Relaxed structures: Fm-3m RbCl(100) on Fm-3m NaBr(100)

4 cells of RbCl(100) on 5 of NaBr(100), with [01-1] along [01-3]; the film is strained by +0.5% and +0.5% in the plane and +0.2% along its normal. The learned potential PET-MAD placed the film on the substrate, for up to three pairs of terminations. DFT then relaxed up to 6 Å on each side of the interface, with the rest of the substrate held and the rest of the film rigid, and the same atoms of each slab alone.

The interface (35 Br, 24 Cl, 35 Na and 24 Rb atoms), relaxed in r2SCAN+rVV10:
118
Lattice="4.165 8.3299 0 -8.3299 4.165 0 0 0 51.2" pbc="T T F"
Br -2.081 2.077 6.804
Br -6.246 6.242 6.804
Br -2.081 6.242 6.804
Br 2.084 6.242 6.804
Br -2.081 10.407 6.804
Na -4.162 4.162 6.934
Na 0.003 4.162 6.934
Na -4.162 8.327 6.934
Na 0.003 8.327 6.934
Na -4.162 12.492 6.934
Na -2.074 2.085 9.795
Br -4.165 4.162 9.832
Br 0 4.162 9.832
Na -6.239 6.25 9.795
Na -2.074 6.25 9.795
Na 2.091 6.25 9.795
Br -4.165 8.327 9.832
Br 0 8.327 9.832
Na -2.074 10.415 9.795
Br -4.165 12.492 9.832
Na 0 0 12.765
Br -2.083 2.083 12.765
Na -4.165 4.165 12.765
Na 0 4.165 12.765
Br -6.247 6.247 12.765
Br -2.083 6.247 12.765
Br 2.083 6.247 12.765
Na -4.165 8.33 12.765
Na 0 8.33 12.765
Br -2.083 10.412 12.765
Br 0 0 15.71
Na -2.083 2.083 15.71
Br -4.165 4.165 15.71
Br 0 4.165 15.71
Na -6.247 6.247 15.71
Na -2.083 6.247 15.71
Na 2.083 6.247 15.71
Br -4.165 8.33 15.71
Br 0 8.33 15.71
Na -2.083 10.412 15.71
Na 0 0 18.655
Br -2.083 2.083 18.655
Na -4.165 4.165 18.655
Na 0 4.165 18.655
Br -6.247 6.247 18.655
Br -2.083 6.247 18.655
Br 2.083 6.247 18.655
Na -4.165 8.33 18.655
Na 0 8.33 18.655
Br -2.083 10.412 18.655
Na -2.091 2.084 21.6
Br -8.301 4.174 21.563
Br -4.196 4.165 21.58
Br -0.007 4.193 21.572
Na 2.123 6.238 21.639
Na -6.237 6.293 21.635
Na -2.122 6.255 21.634
Br 0.003 8.298 21.573
Na -2.087 10.376 21.639
Br -4.16 8.332 21.666
Na -8.267 4.214 24.416
Na -0.038 4.224 24.442
Na 0.034 8.25 24.444
Br -2.1 2.076 24.487
Na -4.239 4.148 24.464
Br -2.131 6.201 24.63
Br -6.292 6.321 24.626
Br 2.152 6.289 24.624
Br -2.035 10.372 24.629
Na -4.141 8.344 24.946
Cl -4.032 8.402 27.758
Rb 1.191 3.165 28.026
Cl -6.089 4.242 28.023
Rb -2.936 5.283 28.041
Cl 0.129 6.343 28.021
Rb 3.222 7.365 28.011
Rb -0.89 9.504 28.011
Cl -1.917 2.168 28.173
Rb -4.022 8.417 31.226
Rb -1.939 2.167 31.337
Cl 1.203 3.216 31.267
Rb -6.111 4.248 31.284
Cl -2.992 5.311 31.275
Rb 0.136 6.333 31.282
Cl 3.266 7.352 31.257
Cl -0.919 9.453 31.258
Cl -1.94 2.166 34.55
Rb 1.184 3.207 34.55
Cl -6.104 4.249 34.55
Rb -2.981 5.29 34.55
Cl 0.143 6.331 34.55
Rb 3.267 7.372 34.55
Cl -4.022 8.414 34.55
Rb -0.898 9.455 34.55
Rb -1.94 2.166 37.832
Cl 1.184 3.207 37.832
Rb -6.104 4.249 37.832
Cl -2.981 5.29 37.832
Rb 0.143 6.331 37.832
Cl 3.267 7.372 37.832
Rb -4.022 8.414 37.832
Cl -0.898 9.455 37.832
Cl -1.944 2.167 41.123
Rb 1.196 3.217 41.118
Cl -6.109 4.249 41.123
Rb -2.969 5.299 41.118
Cl 0.138 6.331 41.123
Rb 3.278 7.381 41.118
Cl -4.027 8.414 41.123
Rb -0.887 9.464 41.118
Rb -1.94 2.167 44.381
Cl 1.183 3.207 44.384
Rb -6.105 4.25 44.381
Cl -2.982 5.289 44.384
Rb 0.143 6.332 44.381
Cl 3.265 7.372 44.384
Rb -4.022 8.415 44.381
Cl -0.899 9.454 44.384

The strained slab of Fm-3m RbCl(100) alone (24 Cl and 24 Rb atoms), relaxed in r2SCAN+rVV10:
48
Lattice="4.165 8.3299 0 -8.3299 4.165 0 0 0 30.24" pbc="T T F"
Cl -1.943 2.19 6.932
Rb 1.182 3.227 6.936
Cl -6.111 4.268 6.937
Rb -2.988 5.31 6.946
Cl 0.135 6.353 6.937
Rb 3.26 7.392 6.945
Cl -4.027 8.437 6.934
Rb -0.901 9.474 6.939
Rb -1.937 2.177 10.187
Cl 1.186 3.221 10.18
Rb -6.103 4.259 10.191
Cl -2.983 5.302 10.188
Rb 0.143 6.34 10.192
Cl 3.265 7.385 10.187
Rb -4.019 8.424 10.188
Cl -0.897 9.466 10.184
Cl -1.938 2.17 13.475
Rb 1.185 3.211 13.475
Cl -6.103 4.253 13.475
Rb -2.98 5.294 13.475
Cl 0.144 6.335 13.475
Rb 3.268 7.376 13.475
Cl -4.021 8.418 13.475
Rb -0.897 9.459 13.475
Rb -1.938 2.17 16.757
Cl 1.185 3.211 16.757
Rb -6.103 4.253 16.757
Cl -2.98 5.294 16.757
Rb 0.144 6.335 16.757
Cl 3.268 7.376 16.757
Rb -4.021 8.418 16.757
Cl -0.897 9.459 16.757
Cl -1.943 2.171 20.047
Rb 1.197 3.221 20.042
Cl -6.108 4.253 20.047
Rb -2.968 5.303 20.042
Cl 0.139 6.335 20.047
Rb 3.279 7.385 20.042
Cl -4.026 8.418 20.047
Rb -0.886 9.468 20.042
Rb -1.939 2.171 23.306
Cl 1.184 3.211 23.308
Rb -6.104 4.254 23.306
Cl -2.981 5.293 23.308
Rb 0.144 6.336 23.306
Cl 3.267 7.376 23.308
Rb -4.021 8.419 23.306
Cl -0.898 9.458 23.308
